Relaxed structures from a DFT study of the asymmetric 76° grain boundary (-1 -5 2)/(-1 1 0) in C49 ZrSi2

They can include metastable forms and reference structures, such as a clean host or a free molecule. Learned potentials proposed many of the starting structures, and made any amorphous part.

A form of the boundary (176 Si and 88 Zr atoms), relaxed in r2SCAN:
264
Lattice="8.4904 0 0.0081 0.3058 16.5042 0.0008 3.7711 7.1709 32.0656" pbc="T T T"
Zr 6.154 7.841 0.03
Zr 6.313 16.096 0.053
Si 8.47 9.493 0.323
Si 5.102 10.33 0.333
Si 8.307 1.228 0.381
Si 4.952 2.06 0.377
Si 2.971 11.15 1.02
Si 8.134 11.967 1.038
Si 2.841 2.873 1.083
Si 7.972 3.707 1.106
Zr 1.79 5.348 1.424
Zr 1.921 13.604 1.388
Zr 5.297 4.523 1.519
Zr 5.462 12.795 1.454
Si 7.603 6.175 1.808
Si 7.755 14.433 1.812
Si 4.396 15.254 1.822
Si 4.276 6.988 1.862
Si 2.175 7.821 2.548
Si 7.278 8.687 2.462
Si 2.263 16.064 2.499
Si 7.43 16.908 2.538
Zr 0.938 2.058 2.844
Zr 4.591 9.49 2.832
Zr 1.092 10.303 2.775
Zr 4.456 1.224 2.928
Si 6.791 2.878 3.243
Si 6.926 11.128 3.176
Si 3.542 11.945 3.199
Si 3.384 3.718 3.267
Si 6.581 13.599 3.94
Si 1.374 4.596 4.049
Si 1.431 12.726 3.959
Si 6.387 5.34 4.051
Zr 8.676 7.039 4.229
Zr 8.858 15.201 4.312
Zr 3.9 14.378 4.383
Zr 3.714 6.232 4.526
Si 6.036 7.811 4.474
Si 2.296 8.719 4.729
Si 6.175 16.007 4.719
Si 2.84 16.868 4.671
Si 5.742 10.385 5.216
Si 5.578 2.09 5.432
Si 9.238 17.697 5.43
Zr 2.846 2.806 5.736
Zr 7.932 3.712 5.662
Zr 3.074 11.104 5.705
Zr 7.999 11.912 5.677
Si 5.255 4.463 6.115
Si 4.305 8.497 6.154
Si 5.361 12.671 6.246
Si 1.966 13.578 6.163
Si 7.419 8.957 6.339
Si 8.541 6.23 6.744
Si 2.233 7.201 6.822
Si 4.99 15.145 6.866
Si 8.297 14.259 6.966
Si 9.417 10.124 7.06
Zr 7.33 16.724 7.143
Si 1.941 4.777 7.161
Zr 2.302 16.123 7.199
Si 4.587 17.714 7.289
Si 9.021 2.113 7.723
Si 5.772 8.42 8.145
Si 7.188 5.247 8.236
Si 4.058 11.831 8.163
Zr 4.485 5.953 8.386
Zr 6.234 2.807 8.45
Zr 3.015 9.247 8.545
Zr 1.405 12.496 8.573
Zr 6.397 13.068 8.946
Si 8.927 15.697 9.059
Zr 2.774 2.925 9.217
Zr 9.614 6.311 9.336
Zr 8 9.586 9.279
Zr 4.764 16.153 9.396
Si 8.583 3.752 9.746
Si 5.35 10.387 9.657
Si 3.668 13.657 9.73
Si 6.908 7.07 9.832
Si 2.252 16.934 9.956
Si 7.25 17.24 10.101
Si 5.144 4.194 10.417
Si 3.562 7.451 10.465
Si 1.903 10.76 10.513
Si 8.736 13.973 10.566
Si 3.007 5.153 10.83
Si 1.418 8.473 10.846
Si 8.159 11.72 10.78
Si 5.089 18.385 10.818
Si 6.572 15.025 10.878
Si 4.898 12.244 11.494
Si 10.112 18.793 11.515
Si 8.17 5.55 11.597
Si 6.535 8.894 11.598
Si 3.269 15.468 11.619
Zr 7.117 2.998 12.002
Zr 5.46 6.325 12.079
Zr 3.868 9.645 12.054
Zr 2.216 12.922 12.096
Zr 9.046 16.243 12.062
Zr 3.579 3.376 12.815
Zr 1.93 6.678 12.838
Zr 8.785 9.979 12.835
Zr 7.159 13.274 12.848
Zr 5.514 16.564 12.853
Si 9.372 4.113 13.343
Si 6.103 10.729 13.341
Si 2.839 17.33 13.35
Si 7.734 7.419 13.352
Si 4.484 13.998 13.368
Si 6.015 4.531 14.031
Si 4.368 7.845 14.046
Si 2.744 11.142 14.049
Si 7.943 17.75 14.024
Si 9.589 14.452 14.058
Si 3.85 5.542 14.422
Si 2.217 8.85 14.423
Si 9.078 12.149 14.429
Si 7.436 15.452 14.433
Si 5.792 18.754 14.423
Si 8.963 5.967 15.139
Si 7.326 9.266 15.135
Si 5.689 12.571 15.137
Si 4.056 15.885 15.139
Si 2.42 19.175 15.132
Zr 4.644 10.014 15.648
Zr 9.854 16.626 15.649
Zr 8.221 19.915 15.648
Zr 6.277 6.712 15.654
Zr 3.005 13.317 15.659
Zr 4.346 3.76 16.426
Zr 2.714 7.05 16.425
Zr 9.563 10.358 16.416
Zr 7.923 13.661 16.426
Zr 6.291 16.964 16.421
Si 10.147 4.5 16.942
Si 8.511 7.79 16.935
Si 6.879 11.104 16.937
Si 5.241 14.409 16.939
Si 3.604 17.708 16.936
Si 5.131 8.223 17.641
Si 3.489 11.526 17.646
Si 6.775 4.921 17.652
Si 10.35 14.826 17.652
Si 8.717 18.133 17.652
Si 2.978 9.223 18.017
Si 9.824 12.533 18.025
Si 8.199 15.83 18.028
Si 6.552 19.144 18.044
Si 4.624 5.925 18.05
Si 9.728 6.345 18.725
Si 8.083 9.677 18.706
Si 6.464 12.946 18.734
Si 4.834 16.256 18.722
Si 3.195 19.562 18.732
Zr 7.053 7.112 19.221
Zr 5.408 10.401 19.227
Zr 3.782 13.696 19.24
Zr 10.638 16.997 19.237
Zr 8.988 20.299 19.259
Zr 3.521 7.432 20.013
Zr 10.351 10.753 19.978
Zr 8.7 14.03 20.021
Zr 7.107 17.35 19.995
Zr 5.45 20.677 20.073
Si 9.298 8.207 20.456
Si 6.032 14.781 20.476
Si 4.397 18.125 20.477
Si 2.455 4.882 20.56
Si 7.669 11.431 20.581
Si 5.996 8.65 21.197
Si 11.149 15.202 21.228
Si 9.56 18.522 21.244
Si 7.478 5.29 21.257
Si 4.408 11.955 21.294
Si 3.831 9.702 21.509
Si 10.664 12.915 21.562
Si 9.005 16.225 21.61
Si 7.423 19.481 21.657
Si 5.318 6.435 21.974
Si 10.315 6.741 22.119
Si 5.66 16.605 22.242
Si 8.9 10.019 22.345
Si 3.984 19.923 22.329
Si 7.217 13.288 22.417
Zr 7.804 7.522 22.678
Zr 2.953 17.364 22.739
Zr 4.567 14.089 22.795
Zr 9.793 20.75 22.857
Si 3.64 7.978 23.016
Zr 6.17 10.608 23.129
Zr 11.162 11.179 23.502
Zr 9.553 14.429 23.529
Zr 6.333 20.868 23.624
Zr 8.083 17.722 23.689
Si 5.379 18.429 23.838
Si 8.51 11.844 23.911
Si 6.795 15.255 23.929
Si 3.546 21.562 24.351
Si 7.98 5.961 24.785
Zr 5.237 6.951 24.931
Zr 10.266 7.552 24.876
Si 10.626 18.898 24.914
Si 3.15 13.551 25.014
Si 4.27 9.416 25.108
Si 7.578 8.53 25.208
Si 10.334 16.474 25.253
Si 4.026 17.445 25.33
Si 5.148 14.719 25.736
Si 7.206 11.004 25.829
Si 10.602 10.097 25.912
Si 8.263 15.178 25.921
Si 7.313 19.212 25.959
Zr 9.721 20.869 26.338
Zr 4.568 11.763 26.398
Zr 9.493 12.571 26.369
Zr 4.635 19.964 26.413
Si 3.329 5.978 26.645
Si 6.989 21.585 26.642
Si 6.825 13.29 26.858
Si 10.272 14.956 27.346
Si 9.727 6.807 27.404
Si 6.392 7.668 27.355
Zr 8.853 17.443 27.548
Si 6.531 15.864 27.6
Zr 8.667 9.297 27.691
Zr 3.71 8.474 27.762
Zr 3.892 16.636 27.846
Si 6.181 18.335 28.023
Si 11.193 19.079 28.025
Si 5.986 10.077 28.134
Si 11.136 10.949 28.115
Si 9.183 19.957 28.807
Si 5.776 20.797 28.831
Si 9.025 11.73 28.875
Si 5.641 12.547 28.898
Zr 8.111 22.451 29.147
Zr 7.976 14.185 29.242
Zr 11.629 21.617 29.23
Zr 11.475 13.372 29.299
Si 5.138 6.767 29.536
Si 10.392 15.854 29.527
Si 10.305 7.612 29.575
Si 5.289 14.988 29.612
Si 8.291 16.687 30.212
Si 8.171 8.421 30.253
Si 4.812 9.242 30.262
Si 4.964 17.501 30.267
Zr 7.105 10.88 30.621
Zr 7.27 19.152 30.556
Zr 10.646 10.071 30.686
Zr 10.777 18.328 30.651
Si 4.433 11.709 31.037
Si 4.596 19.968 30.968
Si 9.726 20.802 30.991
Si 9.597 12.525 31.055
Si 7.465 13.345 31.741
Si 7.615 21.615 31.698
Si 4.26 22.448 31.694
Si 4.098 14.182 31.751
Zr 6.254 7.579 32.021
Zr 6.413 15.834 32.045
